Relaxed structures: Ga3Y on amorphous HfO2

The learned potential PET-MAD made the oxide and the electrode by melting and quenching. DFT then relaxed the atoms toward forces of 0.1 eV/Å.

A periodic stack of oxide and electrode (Ga41Hf42O84Y13), relaxed in r2SCAN:
180
Lattice="10.5 0 0 0 10.5 0 0 0 25.9039" pbc="T T T"
O 8.775 3.257 0.16
Hf 3.844 5.958 0.172
Hf 5.324 0.312 0.299
O 1.152 2.372 0.846
O 6.917 9.382 0.826
Hf 6.831 7.247 0.954
O 0.174 8.004 1.142
O 8.931 0.933 1.504
O 3.271 4.458 1.617
O 0.494 4.848 1.583
O 5.427 5.923 1.551
O 3.045 7.053 1.756
O 4.526 9.641 1.755
Hf 10.347 9.885 1.926
O 5.952 1.324 2.045
O 1.796 10.082 1.957
O 8.526 6.7 2.167
Hf 1.807 3.428 2.494
Hf 10.495 6.511 2.533
O 6.469 7.855 2.876
Hf 3.08 8.88 2.921
Hf 6.677 9.841 2.889
Hf 4.126 5.66 3.135
Hf 8.898 2.085 3.163
O 8.838 9.131 3.159
O 2.797 1.934 3.485
Hf 4.811 1.964 3.555
O 5.215 3.984 3.622
O 10.346 0.593 3.727
O 0.132 3.13 3.718
O 1.163 7.804 3.679
O 7.936 3.622 4.044
O 7.698 0.845 4.118
O 2.371 4.865 4.068
O 5.036 10.476 4.139
Hf 8.012 7.301 4.18
O 4.17 7.427 4.155
O 9.604 5.845 4.276
O 2.386 9.814 4.768
O 7.166 9.075 4.976
Hf 1.321 1.18 5.12
O 6.572 6.221 5.171
Hf 9.05 10.102 5.243
O 5.66 2.175 5.405
Hf 6.342 4.144 5.414
Hf 9.612 4.079 5.357
O 9.593 8.147 5.51
Hf 1.199 8.35 5.648
O 9.783 2.029 5.884
Hf 5.954 0.117 5.958
O 4.479 4.973 6.029
O 2.166 2.722 6.052
Hf 2.456 4.665 6.123
Hf 4.699 7.103 6.133
O 2.641 6.953 6.221
O 0.416 10.205 6.223
O 8.024 3.968 6.612
O 0.456 4.95 6.627
O 5.268 8.903 6.771
O 7.827 0.121 6.877
Y 8.436 2.025 7.826
Ga 5.071 1.296 8.408
Y 6.872 8.956 8.512
Y 10.442 5.723 8.628
Ga 5.48 6.28 8.918
Ga 1.644 8.127 8.991
Ga 5.743 3.708 9.31
Ga 3.06 5.32 9.321
Ga 2.968 10.332 9.305
Ga 9.581 8.43 9.726
Ga 0.586 0.745 9.948
Ga 7.765 6.464 9.99
Ga 8.382 3.996 10.228
Ga 8.621 0.326 10.388
Ga 5.815 0.231 10.568
Y 3.338 2.462 10.71
Ga 0.57 3.883 10.974
Y 4.154 8.122 11.217
Ga 1.35 6.841 11.304
Ga 7.248 8.541 11.697
Ga 6.445 2.76 11.767
Ga 3.628 5.181 11.828
Ga 2.587 0.027 11.977
Ga 9.438 6.501 12.037
Y 10.48 9.339 12.63
Ga 1.043 1.943 12.753
Ga 8.992 3.521 12.836
Ga 7.718 0.479 12.854
Y 6.728 5.686 12.901
Ga 4.838 0.887 13.133
Ga 4.492 3.508 13.526
Y 1.285 5.03 13.915
Ga 4.057 6.674 13.906
Ga 2.823 8.943 13.978
Ga 9.672 1.237 14.377
Ga 8.943 7.589 14.448
Y 5.973 9.006 14.485
Y 7.012 2.627 14.928
Ga 2.012 2.019 15.15
Ga 8.87 5.023 15.085
Ga 0.731 8.455 15.439
Ga 5.289 5.717 15.984
Ga 4.278 3.206 16.118
Ga 2.744 6.401 16.23
Ga 3.233 10.184 16.21
Ga 7.512 6.989 16.441
Ga 9.791 2.853 16.543
Ga 5.496 0.815 16.614
Y 8.732 10.024 16.813
Ga 0.955 0.543 17.028
Ga 1.87 3.799 16.973
Y 10.448 6.076 17.284
Y 4.85 8.083 17.945
Ga 1.783 8.514 17.885
O 5.593 1.847 18.891
O 8.437 0.131 18.997
Hf 4.212 3.269 19.01
O 0.065 5.461 19.436
O 5.859 9.29 19.492
Hf 1.201 3.777 19.761
O 2.967 4.811 19.794
O 7.661 6.897 19.824
O 4.931 6.975 19.817
Hf 6.643 0.558 19.907
Hf 10.197 0.296 19.988
O 2.909 2.245 20.111
O 10.373 2.296 20.233
O 5.417 4.26 20.51
O 1.632 10.332 20.526
Hf 9.255 6.275 20.723
O 9.967 8.702 20.785
Hf 6.41 7.948 20.948
Hf 4.049 5.804 21.15
O 7.43 1.893 21.279
O 8.716 4.382 21.297
Hf 1.447 8.483 21.436
O 5.107 0.732 21.492
Hf 3.149 0.762 21.559
O 2.322 6.691 21.695
O 7.23 9.76 21.723
Hf 6.849 3.725 21.764
O 1.057 3.87 21.857
O 9.771 0.599 21.985
O 3.186 9.3 22.231
Hf 9.858 2.689 22.325
O 8.04 7.334 22.331
O 10.433 6.525 22.385
O 5.076 7.309 22.417
Hf 9.081 9.174 22.738
O 3.528 4.635 22.795
Hf 6.593 0.853 23.108
O 5.608 2.756 23.227
Hf 1.504 5.396 23.194
O 0.651 9.013 23.174
O 2.654 1.56 23.339
O 7.138 4.955 23.341
O 8.127 2.506 23.553
O 9.963 4.358 23.734
Hf 8.849 6.184 23.917
Hf 4.106 8.42 23.891
O 8.168 10.417 24.05
Hf 3.821 3.167 24.157
O 5.279 10.097 24.204
O 0.138 2 24.381
O 2.656 6.955 24.511
O 9.252 8.072 24.522
O 2.139 4.17 24.86
Hf 7.001 3.816 24.992
O 0.312 6.114 25.014
O 2.527 9.497 25.035
Hf 0.786 8.172 25.106
Hf 1.815 0.892 25.265
O 5.02 4.309 25.343
Hf 8.909 1.246 25.359
O 6.721 1.626 25.36
O 5.146 7.423 25.403
Hf 0.193 3.954 25.642
O 7.719 5.767 25.606
O 3.724 1.583 25.711
O 0.036 10.283 25.743

A periodic stack of oxide and electrode (Ga41Hf42O84Y13), relaxed in r2SCAN:
180
Lattice="10.5 0 0 0 10.5 0 0 0 25.6948" pbc="T T T"
Hf 5.763 3.042 0.049
O 0.869 0.84 0.098
O 9.468 7.966 0.081
O 5.106 0.997 0.245
Hf 7.325 0.126 0.258
O 6.844 8.694 0.292
Hf 2.759 7.343 0.692
O 7.515 2.105 0.815
O 4.072 8.945 0.821
O 1.369 5.684 0.861
O 8.907 10.273 1.524
O 4.346 2.942 1.681
O 4.328 6.51 1.728
O 7.126 6.706 1.677
O 2.712 0.68 1.762
O 6.444 4.153 1.829
O 10.108 3.417 1.861
Hf 5.629 8.245 1.889
Hf 0.593 1.413 2.002
Hf 10.077 8.499 1.952
O 1.609 8.036 2.163
O 6.34 10.259 2.213
Hf 4.55 0.96 2.397
O 9.775 6.47 2.476
Hf 8.014 3.072 2.622
Hf 4.602 4.72 2.639
Hf 0.606 4.932 2.674
O 0.52 10.147 2.955
O 9.371 1.578 3.345
O 2.611 4.614 3.268
O 8.633 8.539 3.42
Hf 7.975 6.595 3.55
O 4.158 9.483 3.453
Hf 8.043 0.009 3.609
O 1.388 2.31 3.699
O 6.088 7.493 3.825
O 6.877 1.853 3.877
O 8.348 4.615 3.865
Hf 2.113 9.147 3.893
O 4.173 1.769 4.257
O 5.004 4.577 4.523
O 0.632 7.836 4.527
O 0.452 5.073 4.793
Hf 2.906 3.275 5.002
O 3.14 7.709 5.032
O 6.572 10.003 4.99
Hf 0.17 1.397 5.142
Hf 5.034 8.561 5.207
O 9.298 10.304 5.276
O 8.678 6.774 5.493
O 1.532 10.248 5.479
Hf 5.681 1.244 5.648
Hf 1.683 6.419 5.709
O 9.416 2.706 5.86
Hf 9.725 8.421 5.919
Hf 8.983 4.582 5.969
O 3.039 4.997 6.19
O 1.767 2.24 6.253
O 4.422 10.259 6.275
O 7.072 4.512 6.416
Hf 5.208 5.033 6.529
O 4.614 2.853 6.573
O 5.325 7.103 6.616
O 0.728 7.483 7.066
Y 2.563 0.472 7.313
Ga 8.496 9.048 8.395
Ga 10.111 4.562 8.524
Ga 6.772 0.595 8.599
Ga 5.015 2.594 8.565
Y 5.691 8.017 8.64
Ga 0.015 0.28 8.986
Ga 8.24 6.481 9.04
Y 0.546 7.825 9.242
Ga 8.652 2.224 9.284
Ga 5.883 5.192 9.789
Ga 3.11 9.103 9.802
Ga 3.49 6.474 10.002
Ga 3.25 1.413 10.091
Ga 1.334 5.169 10.287
Ga 8.695 4.615 10.805
Ga 5.276 10.22 10.757
Y 0.492 2.515 10.911
Ga 3.237 3.704 11.162
Y 8.462 10.15 11.15
Y 6.184 2.59 11.263
Ga 1.163 10.105 11.511
Ga 8.584 7.059 11.704
Ga 6.213 7.869 11.732
Ga 2.351 7.723 12.123
Ga 8.573 2.116 13.004
Ga 10.267 8.427 12.951
Y 4.584 5.391 13.077
Ga 7.517 4.635 13.246
Ga 6.49 0.031 13.328
Y 0.095 5.469 13.288
Y 3.552 0.931 13.461
Ga 4.575 8.374 13.528
Ga 2.072 3.4 13.634
Ga 0.479 1.238 13.656
Ga 5.936 2.716 14.238
Y 7.389 7.271 14.575
Y 2.12 8.245 15.024
Ga 2.259 5.34 15.333
Ga 5.104 9.661 15.619
Ga 8.807 2.015 15.661
Ga 9.726 8.577 15.676
Ga 3.829 3.445 15.783
Ga 8.885 4.672 15.771
Ga 7.71 10.184 15.756
Ga 4.707 6.522 15.891
Ga 0.488 0.313 16.065
Ga 6.39 4.549 16.535
Ga 0.164 6.257 16.567
Ga 3.048 0.265 16.771
Y 0.977 3.126 17.082
Y 5.612 1.611 17.154
Ga 3.588 8.111 17.562
Ga 0.904 8.658 17.922
O 6.726 0.055 18.62
O 9.268 2.39 18.707
Hf 8.417 4.557 18.898
O 1.746 2.695 19.04
O 5.12 2.198 19.266
O 4.511 7.969 19.26
Hf 7.641 1.525 19.65
O 4.917 5.189 19.635
Hf 3.21 1.378 19.714
O 7.798 6.207 19.662
O 2.105 5.703 19.912
O 10.153 4.334 20.041
Hf 5.617 9.565 19.993
O 1.261 0.469 20.171
Hf 0.18 2.262 20.278
O 7.313 3.435 20.265
O 10.064 7.387 20.435
Hf 3.744 6.516 20.508
O 3.952 10.267 20.569
Hf 5.303 3.739 20.772
Hf 0.515 9.233 20.885
O 9.097 1.147 21.031
Hf 0.567 5.782 21.108
O 6.596 0.658 21.223
O 2.003 7.925 21.306
O 3.714 2.47 21.368
Hf 8.242 7.205 21.354
O 6.459 8.374 21.41
O 9.173 9.088 21.898
O 3.877 4.83 22.011
O 1.056 2.371 22.099
O 9.054 5.546 22.153
O 6.377 4.941 22.329
O 4.292 7.304 22.438
O 1.444 4.943 22.72
Hf 7.799 1.088 22.816
O 0.916 9.813 22.917
Hf 2.716 3.259 22.962
O 9.206 2.644 23.247
Hf 2.47 8.152 23.286
Hf 8.037 4.272 23.413
Hf 5.771 8.63 23.378
O 0.495 7.204 23.483
O 7.933 7.698 23.572
Hf 4.892 5.507 23.659
O 6.734 2.527 23.759
O 3.966 9.476 23.827
Hf 0.413 1.581 23.943
Hf 9.776 8.791 23.862
O 6.711 10.309 23.934
O 2.605 1.439 23.991
O 9.145 0.265 24.312
O 4.197 3.792 24.492
O 2.88 6.458 24.511
O 1.023 3.407 24.624
Hf 0.709 5.376 24.619
O 5.667 7.092 24.644
O 9.168 5.316 24.846
O 6.656 4.862 24.928
O 1.848 8.847 25.215
Hf 3.008 0.079 25.412
Hf 7.657 6.75 25.439

A periodic stack of oxide and electrode (Ga41Hf42O84Y13), relaxed in r2SCAN:
180
Lattice="10.5 0 0 0 10.5 0 0 0 25.9255" pbc="T T T"
Hf 3.048 7.297 0.123
Hf 2.915 10.416 0.094
O 0.965 0.733 0.229
O 6.199 0.884 0.391
Hf 1.042 4.673 0.428
Hf 7.039 9.616 0.921
O 7.022 5.464 0.998
O 9.736 5.781 0.995
O 7.975 2.619 1.122
O 8.108 7.831 1.172
O 10.364 3.297 1.426
Hf 10.394 7.734 1.434
O 4.811 3.048 1.475
O 1.662 6.459 1.477
O 4.457 6.503 1.499
O 2.799 8.931 1.504
Hf 10.159 1.239 1.655
O 3.614 0.733 1.819
O 2.463 4.056 1.968
Hf 8.676 4.354 2.083
Hf 6.31 1.894 2.209
O 5.599 8.837 2.166
O 9.942 9.705 2.152
Hf 6.304 6.899 2.376
O 7.525 0.25 2.557
O 1.318 1.423 2.807
Hf 3.2 2.442 2.894
Hf 3.254 5.71 3.084
Hf 3.831 9.545 3.157
O 7.487 5.554 3.411
O 10.398 7.44 3.426
O 7.364 3.102 3.546
O 3.001 7.691 3.667
O 4.992 1.101 3.769
O 9.566 1.375 3.813
O 9.787 4.642 3.902
O 7.78 8.108 3.881
O 5.152 6.329 4.015
Hf 8.764 9.819 3.971
O 4.271 3.922 4.056
O 1.853 5.625 4.509
O 2.31 9.934 4.504
Hf 8.812 6.5 4.631
Hf 0.929 0.951 4.749
O 2.411 2.372 4.833
Hf 6.258 4.682 4.984
Hf 1.453 7.892 4.958
O 5.021 9.2 5.08
O 10.415 9.609 5.138
Hf 8.37 2.431 5.266
O 7.655 0.483 5.379
Hf 5.593 0.603 5.638
Hf 0.558 4.597 5.668
O 6.141 2.732 5.758
O 8.192 4.414 5.908
O 10.365 6.538 5.923
O 7 6.551 5.897
O 10.36 2.521 6.033
Hf 4.884 7.373 5.956
Hf 3.825 3.203 6.106
O 4.753 5.135 6.373
O 2.88 7.365 6.369
O 4.143 1.333 6.673
O 2.199 4.138 6.819
Y 8.014 5.752 7.839
Y 3.099 5.783 8.134
Y 10.416 2.555 8.495
Ga 5.339 7.726 8.752
Ga 8.313 0.66 8.981
Ga 0.118 5.379 9.138
Ga 0.747 10.104 9.138
Ga 7.157 3.117 9.328
Ga 9.691 7.859 9.282
Ga 3.46 9.372 9.391
Ga 7.382 8.827 9.545
Ga 2.632 1.433 9.784
Ga 4.39 3.382 9.856
Ga 6.018 5.472 9.931
Ga 1.635 7.691 10.113
Ga 1.728 3.88 10.527
Y 5.81 0.609 11.115
Ga 8.564 2.003 11.297
Y 8.739 5.13 11.678
Y 3.66 6.047 11.679
Ga 9.985 8.157 11.827
Ga 2.966 10.362 11.925
Ga 7.267 7.992 12.03
Ga 5.945 3.753 12.06
Ga 0.153 2.8 12.606
Ga 8.676 10.423 12.83
Ga 4.615 8.473 12.903
Ga 1.713 8.04 13.034
Y 3.094 2.812 13.221
Ga 0.796 0.249 13.321
Ga 1.001 5.349 13.34
Ga 4.713 0.469 13.989
Y 6.254 6.022 14.215
Ga 6.705 9.42 14.288
Y 7.346 2.224 14.384
Y 9.437 7.84 14.63
Ga 8.978 4.676 14.722
Ga 3.318 5.522 15.002
Ga 0.582 2.616 15.32
Ga 4.828 3.445 15.533
Ga 1.692 7.377 15.704
Ga 2.955 0.942 15.775
Ga 9.303 0.415 15.897
Ga 1.048 9.793 15.997
Ga 0.423 5.445 16.513
Ga 6.881 8.067 16.593
Ga 6.695 0.159 16.679
Ga 6.849 3.989 16.903
Ga 8.333 6.091 16.897
Y 4.005 8.697 17.035
Ga 5.065 5.884 17.102
Y 2.516 3.42 17.468
Ga 4.856 1.613 17.565
Y 9.536 3.264 17.808
O 0.996 2.857 19.228
O 3.872 8.354 19.218
O 3.22 4.299 19.486
O 0.972 6.808 19.485
O 0.926 10.279 19.621
O 9.517 4.527 19.719
O 6.494 6.645 19.673
O 6.703 2.784 19.815
Hf 4.388 6.351 20.002
Hf 4.674 2.914 20.124
Hf 1.143 4.963 20.084
Hf 7.587 4.849 20.161
Hf 0.551 8.47 20.406
O 9.082 8.735 20.397
Hf 0.754 1.429 20.581
O 6.302 10.183 20.564
O 3.513 1.236 20.746
Hf 7.252 8.219 20.722
Hf 4.189 9.688 20.712
O 9.307 1.454 20.852
O 5.425 4.795 21.059
Hf 7.363 1.533 21.324
O 2.816 5.893 21.35
O 4.957 7.841 21.487
O 8.185 6.259 21.559
O 2.237 9.146 21.601
O 7.674 3.58 21.987
O 0.605 4.802 22.047
O 5.405 2.292 22.099
O 0.255 7.584 22.319
O 1.602 1.956 22.436
O 7.121 8.633 22.672
O 4.541 10.115 22.752
Hf 3.661 1.431 22.921
Hf 6.142 4.38 23.012
Hf 9.624 5.942 23.02
Hf 2.364 5.33 23.245
O 7.546 0.82 23.312
O 3.866 3.894 23.383
Hf 5.19 8.284 23.54
Hf 1.438 8.759 23.478
O 10.314 10.162 23.451
O 2.971 7.265 23.783
Hf 8.478 9.503 23.911
O 2.266 0.068 24.018
O 5.787 6.295 24.002
O 8.091 5.085 24.101
Hf 0.678 1.583 24.267
O 9.066 7.533 24.366
O 0.642 5.525 24.476
O 9.472 2.411 24.663
O 6.058 3.31 24.757
O 3.953 1.535 24.983
Hf 7.582 1.925 25.069
O 6.681 8.584 25.067
O 1.832 3.093 25.162
Hf 7.479 6.56 25.28
O 4.132 8.909 25.267
Hf 4.053 3.447 25.511
O 3.042 5.28 25.458
O 1.202 8.341 25.566
O 8.557 0.025 25.698

A periodic stack of oxide and electrode (Ga41Hf42O84Y13), relaxed in r2SCAN:
180
Lattice="10.5 0 0 0 10.5 0 0 0 25.8882" pbc="T T T"
Hf 5.84 4.418 0.033
O 9.989 0.113 0.077
O 5.206 0.5 0.103
Hf 3.562 1.92 0.35
Hf 3.69 7.048 0.271
Hf 7.654 7.129 0.432
O 1.583 1.443 0.555
O 7.579 10.233 0.804
O 9.248 2.72 0.861
O 9.45 5.924 0.914
O 5.683 7.741 1.013
O 3.373 8.964 1.106
O 1.895 6.406 1.229
Hf 7.345 1.754 1.378
O 5.512 2.838 1.547
O 7.039 5.271 1.492
O 4.403 5.518 1.562
Hf 5.353 9.684 1.61
O 1.002 9.408 1.801
O 2.98 3.304 1.911
Hf 9.449 9.424 1.85
Hf 9.104 4.378 2.102
O 3.727 0.795 2.198
O 8.061 7.934 2.331
Hf 2.456 5.148 2.675
O 6.239 0.655 2.853
O 7.894 2.932 2.913
O 0.446 4.056 2.9
O 9.013 0.459 2.957
Hf 2.499 9.915 3.075
Hf 5.877 5.483 3.201
Hf 4.337 2.468 3.351
O 4.651 9.192 3.53
O 8.074 5.343 3.753
O 9.961 8.634 3.898
O 1.476 0.878 3.956
O 3.93 5.927 4.016
O 5.755 3.773 4.221
O 1.466 6.135 4.324
Hf 8.196 7.411 4.307
Hf 0.906 2.736 4.365
O 2.846 3.61 4.402
O 6.174 7.028 4.464
O 2.444 8.637 4.675
Hf 5.885 10.495 4.808
Hf 9.176 0.104 4.923
O 4.405 1.276 4.904
Hf 7.7 3.152 4.932
O 9.605 2.162 4.978
O 7.631 9.267 4.964
Hf 4.314 7.755 5.119
O 7.331 1.259 5.442
Hf 0.679 7.832 5.396
Hf 2.568 5.15 5.832
O 9.421 6.772 5.761
O 0.853 3.945 6.025
O 5.061 9.253 6.247
O 0.009 9.672 6.261
O 8.253 4.273 6.39
O 3.662 6.681 6.639
O 1.179 6.466 6.874
Hf 9.915 5.132 6.974
Y 4.833 9.931 8.325
Y 0.17 10.277 8.404
Ga 3.334 3.817 8.61
Y 2.369 6.604 8.765
Ga 7.532 0.511 8.87
Ga 9.144 2.354 9.11
Ga 9.248 6.422 9.241
Ga 0.682 4.162 9.477
Ga 7.617 4.493 9.477
Ga 8.355 8.737 9.558
Ga 3.145 1.511 9.734
Ga 4.993 5.133 10.034
Ga 2.608 9.19 10.157
Ga 4.891 7.692 10.251
Ga 0.774 1.579 10.694
Y 6.04 2.315 10.842
Ga 0.184 8.373 10.809
Ga 6.391 9.584 11.114
Ga 0.36 5.882 11.516
Ga 9.34 3.447 11.554
Y 7.708 6.73 11.695
Y 8.993 0.171 11.945
Y 2.475 3.814 11.895
Ga 3.951 0.321 11.954
Ga 1.436 9.95 12.592
Ga 5.196 5.053 12.731
Ga 5.318 7.779 12.967
Ga 3.018 6.316 13.349
Ga 0.341 2.154 13.419
Ga 4.626 2.594 13.54
Ga 7.446 2.943 13.56
Ga 9.349 4.957 13.659
Ga 8.181 8.673 14.033
Ga 3.274 8.852 13.999
Y 0.388 7.502 14.107
Y 6.003 0.09 14.181
Ga 9.018 1.023 14.817
Ga 2.406 2.517 14.919
Y 7.001 6.05 15.077
Ga 1.614 4.944 15.42
Ga 4.231 4.713 15.687
Ga 5.048 2.291 16.078
Ga 8.091 3.333 16.099
Ga 0.406 9.837 16.155
Ga 4.034 9.119 16.325
Ga 9.834 5.386 16.355
Ga 6.73 8.704 16.415
Ga 9.105 7.92 16.581
Ga 2.717 0.782 16.992
Y 0.286 2.44 17.04
Ga 4.626 6.786 17.138
Ga 8.555 0.259 17.21
Y 5.634 0.362 18.202
Y 6.114 4.194 18.295
O 0.873 8.655 19.025
Hf 0.664 0.029 19.286
O 6.325 2.123 19.423
O 0.072 2.533 19.362
O 8.076 4.01 19.45
Hf 8.41 2.02 19.531
O 4.263 3.936 19.67
O 2.01 5.524 19.766
O 4.119 0.646 19.887
O 6.137 5.764 19.988
Hf 4.1 6.009 20.028
Hf 0.51 6.98 20.013
O 6.384 9.533 20.017
O 3.757 7.954 20.137
O 9.348 0.062 20.249
O 8.914 7.354 20.214
Hf 1.268 3.746 20.628
Hf 4.758 2.393 20.823
Hf 8.013 5.501 20.798
O 10.145 5.15 20.866
Hf 4.508 9.516 20.977
O 1.252 0.51 21.192
Hf 7.767 8.742 21.221
O 8.079 1.764 21.569
O 2.865 2.769 21.593
O 1.107 7.664 21.671
O 7.289 6.94 22.112
Hf 9.896 0.847 22.158
O 0.17 2.776 22.151
O 4.06 6.211 22.311
O 1.673 4.886 22.42
O 5.84 8.904 22.446
O 4.525 0.864 22.458
O 5.547 3.342 22.468
O 8.213 4.33 22.561
O 3.118 9.367 22.563
O 8.849 9.594 22.733
Hf 2.438 1.091 22.839
Hf 10.186 4.694 23.027
Hf 2.471 7.5 23.04
Hf 7.239 2.569 23.303
Hf 3.326 4.388 23.576
Hf 5.923 6.998 23.596
O 10.125 6.53 23.694
O 0.761 0.415 23.834
O 6.792 0.589 23.913
O 9.077 1.621 24.018
Hf 5.021 10.091 24.04
O 2.144 2.696 24.172
O 4.299 8.108 24.448
O 2.373 5.923 24.625
O 3.161 0.323 24.744
O 4.735 5.658 24.725
O 6.962 8.454 24.717
Hf 8.383 9.984 24.71
O 1.552 8.181 24.834
O 7.116 5.835 24.864
O 4.353 3.287 25.048
O 0.1 4.267 24.966
Hf 0.12 2.231 25.279
O 7.064 2.942 25.338
Hf 0.389 6.469 25.473
Hf 1.484 9.973 25.708
O 9.351 8.229 25.825

A periodic stack of oxide and electrode (Ga41Hf42O84Y13), relaxed in r2SCAN:
180
Lattice="10.5 0 0 0 10.5 0 0 0 25.8788" pbc="T T T"
Hf 2.159 4.719 0.048
Hf 5.992 3.931 0.076
Hf 1.302 1.153 0.323
O 7.899 5.171 0.444
Hf 10.441 8.264 0.642
Hf 7.798 0.982 0.697
O 9.828 1.735 0.708
O 5.936 2.133 1.09
O 1.204 9.812 1.129
O 6.263 10.147 1.265
O 0.342 4.306 1.419
O 8.95 9.567 1.525
O 1.53 7.359 1.599
O 3.939 9.184 1.691
O 7.049 7.192 1.798
O 8.345 3.245 1.942
O 2.641 5.101 1.901
O 5.803 4.573 2.016
O 9.693 6.919 2.146
O 1.516 1.974 2.164
Hf 7.697 5.203 2.618
Hf 10.142 2.875 2.802
Hf 2.305 8.829 2.794
Hf 0.991 5.704 2.86
O 4.121 1.095 3.025
Hf 5.548 2.788 3.04
Hf 8.379 8.286 2.992
Hf 5.389 10.017 3.099
O 9.526 4.746 3.616
O 6.604 1.218 3.734
Hf 2.454 1.93 3.932
O 1.545 10.339 3.909
O 9.425 1.461 4.004
O 1.254 3.693 4.065
O 1.651 7.266 4.145
O 4.001 8.8 4.142
O 6.937 9.154 4.106
O 7.004 3.817 4.25
O 7.836 6.553 4.243
O 4.102 3.124 4.446
O 9.728 8.757 4.548
Hf 10.456 0.163 5.254
Hf 7.713 2.042 5.292
O 4.548 5.771 5.332
O 1.312 1.672 5.602
Hf 8.683 5.309 5.602
Hf 4.139 7.595 5.741
O 0.242 5.544 5.876
Hf 0.589 7.562 5.857
O 8.388 0.219 6.034
O 9.172 3.326 5.989
Hf 7.686 8.775 6.119
Hf 4.637 4.034 6.212
Hf 0.87 3.589 6.373
O 5.809 8.29 6.395
O 6.104 2.336 6.523
O 9.037 7.255 6.624
O 2.754 3.948 6.711
O 0.486 9.418 6.743
O 2.426 7.746 6.792
Ga 6.886 5.034 7.763
Ga 0.485 1.749 8.522
Y 1.757 9.115 8.526
Y 6.236 1.804 8.644
Ga 3.139 1.134 8.88
Y 9.014 6.929 8.896
Ga 7.157 9.275 8.862
Ga 4.807 5.39 9.171
Ga 0.211 4.408 9.377
Ga 9.377 10.461 9.602
Ga 7.941 4.257 9.88
Ga 4.678 9.9 9.897
Ga 3.81 3.245 9.953
Ga 3.834 7.547 10.15
Ga 1.03 6.832 10.549
Ga 6.694 6.836 10.72
Ga 1.118 0.494 10.853
Ga 9.23 2.226 10.973
Ga 1.491 3.03 11.104
Ga 5.992 3.096 11.288
Ga 9.727 8.333 11.655
Y 7.239 10.129 11.682
Y 3.444 5.336 12.039
Y 9.59 4.961 12.326
Y 3.655 1.168 12.41
Ga 4.363 8.262 12.559
Ga 1.609 9.309 12.706
Ga 6.398 4.935 13.034
Ga 7.343 7.429 13.269
Ga 1.16 6.856 13.439
Ga 8.988 1.866 13.61
Ga 6.342 2.01 13.615
Ga 1.741 3.35 13.628
Ga 5.667 9.89 14.06
Ga 1.086 0.862 14.307
Ga 4.381 3.618 14.487
Y 9.371 9.253 14.489
Ga 5.106 6.507 14.806
Ga 10.232 3.705 15.15
Ga 9.653 6.231 15.255
Y 2.971 8.855 15.331
Ga 2.795 5.654 15.359
Ga 7.322 0.715 15.841
Ga 4.71 1.162 15.872
Y 7.11 3.918 15.983
Ga 7.327 7.145 15.959
Ga 9.528 1.687 16.62
Ga 5.724 9.167 16.619
Y 2.222 2.564 16.676
Ga 0.824 10.411 16.785
Ga 1.058 5.335 17.034
Ga 0.318 7.869 16.983
O 7.165 4.471 18.04
Y 8.428 9.479 17.955
Y 8.893 5.934 18.298
O 2.243 2.412 18.911
O 1.929 8.771 19.522
Hf 1.612 0.447 19.631
O 9.275 3.974 19.58
Hf 0.734 4.099 19.602
O 8.574 7.746 19.632
O 3.768 0.311 19.777
O 0.333 6.059 19.833
O 4.986 7.718 19.813
O 6.988 9.821 19.784
O 7.593 1.693 19.909
Hf 7.246 3.684 19.869
O 10.136 10.137 19.851
O 5.233 2.866 19.963
Hf 0.142 7.978 20.087
Hf 5.665 0.854 20.527
O 2.594 4.653 20.526
Hf 3.63 8.819 20.637
Hf 3.324 2.794 20.704
O 6.964 5.746 20.73
Hf 6.737 7.877 20.704
Hf 8.594 0.245 20.981
O 1.144 2.252 20.998
O 2.043 10.209 21.597
O 5.24 9.575 21.743
O 4.336 1.657 22.041
O 7.508 3.584 21.953
O 0.234 8.066 22.144
O 8.072 9.076 22.06
O 6.921 0.873 22.208
O 2.98 7.589 22.242
O 9.495 1.315 22.376
Hf 2.493 5.42 22.399
O 0.554 5.303 22.592
O 4.547 5.455 22.551
Hf 6.555 5.236 22.677
O 6.145 7.456 22.705
O 2.642 3.308 22.863
Hf 0.681 2.309 23.082
Hf 1.68 9.2 23.271
Hf 7.857 2.237 23.437
Hf 6.617 9.635 23.364
O 8.147 5.904 23.71
Hf 10.022 6.677 23.674
O 9.594 3.271 23.845
O 5.905 3.298 23.853
Hf 4.416 7.16 23.912
Hf 4.171 2.233 24.002
O 1.075 0.565 24.08
O 5.337 0.566 24.283
O 3.392 8.925 24.449
O 2.816 5.989 24.462
O 7.864 0.332 24.69
O 0.746 8.106 24.666
O 5.692 5.845 24.944
O 5.838 8.482 25.008
O 1.239 3.01 25.161
O 0.131 5.567 25.244
O 8.862 7.902 25.162
O 7.72 2.792 25.404
O 3.271 1.077 25.625
O 3.961 3.696 25.55
Hf 7.224 7.016 25.707
Hf 9.505 3.869 25.806
Hf 4.525 9.998 25.825
